Relaxed crystal structures

Be2TeSe (P-4m2), relaxed in HSEsol:
{"group": "P-4m2", "cell": {"a": 3.794, "c": 5.351}, "sites": [["Be", "2g", 0, 0.5, 0.2293], ["Se", "1a", 0, 0, 0], ["Te", "1c", 0.5, 0.5, 0.5]]}
